Relaxed crystal structures

HfTa3B4 (Pm), relaxed in r2SCAN:
{"group": "Pm", "cell": {"a": 6.633, "b": 3.166, "c": 4.711, "beta": 110.59}, "sites": [["Hf", "1a", 0.073, 0, 0.292], ["Ta", "1a", 0.571, 0, 0.2883], ["Ta", "1b", 0.9247, 0.5, 0.712], ["Ta", "1b", 0.4298, 0.5, 0.7089], ["B", "1a", 0.2225, 0, 0.8811], ["B", "1a", 0.7167, 0, 0.8765], ["B", "1b", 0.7732, 0.5, 0.1108], ["B", "1b", 0.2815, 0.5, 0.1116]]}

TaW3B4 (Pm), relaxed in r2SCAN:
{"group": "Pm", "cell": {"a": 6.379, "b": 3.102, "c": 4.551, "beta": 110.5}, "sites": [["Ta", "1a", 0.073, 0, 0.292], ["W", "1a", 0.572, 0, 0.2837], ["W", "1b", 0.9273, 0.5, 0.7117], ["W", "1b", 0.4287, 0.5, 0.7067], ["B", "1a", 0.2208, 0, 0.8766], ["B", "1a", 0.7184, 0, 0.8745], ["B", "1b", 0.7774, 0.5, 0.1205], ["B", "1b", 0.2833, 0.5, 0.1172]]}

RhIr3B4 (P63/mmc), relaxed in r2SCAN:
{"group": "P6_3/mmc", "cell": {"a": 6.893, "c": 4.022}, "sites": [["Rh", "2d", "1/3", "2/3", 0.75], ["Ir", "6h", 0.1673, 0.3346, 0.25], ["B", "2a", 0, 0, 0], ["B", "6g", 0.5, 0, 0]]}

RuIr3B4 (P63/mmc), relaxed in r2SCAN:
{"group": "P6_3/mmc", "cell": {"a": 6.883, "c": 4.029}, "sites": [["Ru", "2d", "1/3", "2/3", 0.75], ["Ir", "6h", 0.1672, 0.3344, 0.25], ["B", "2a", 0, 0, 0], ["B", "6g", 0.5, 0, 0]]}

Ir3PtB4 (P63/mmc), relaxed in r2SCAN:
{"group": "P6_3/mmc", "cell": {"a": 7.002, "c": 3.983}, "sites": [["Pt", "2d", "1/3", "2/3", 0.75], ["Ir", "6h", 0.1666, 0.3332, 0.25], ["B", "2a", 0, 0, 0], ["B", "6g", 0.5, 0, 0]]}

RuRh3B4 (P-6m2), relaxed in r2SCAN:
{"group": "P-6m2", "cell": {"a": 3.316, "c": 8.511}, "sites": [["Ru", "1c", "1/3", "2/3", 0], ["Rh", "2i", "2/3", "1/3", 0.2547], ["Rh", "1d", "1/3", "2/3", 0.5], ["B", "2g", 0, 0, 0.1155], ["B", "2g", 0, 0, 0.373]]}

RuRh3B4 (Pmm2), relaxed in r2SCAN:
{"group": "Pmm2", "cell": {"a": 3.328, "b": 4.228, "c": 5.751}, "sites": [["Ru", "1a", 0, 0, 0.3333], ["Rh", "1c", 0.5, 0, 0.8373], ["Rh", "1b", 0, 0.5, 0.6681], ["Rh", "1d", 0.5, 0.5, 0.1703], ["B", "2g", 0, 0.2465, 0.0048], ["B", "2h", 0.5, 0.235, 0.4997]]}
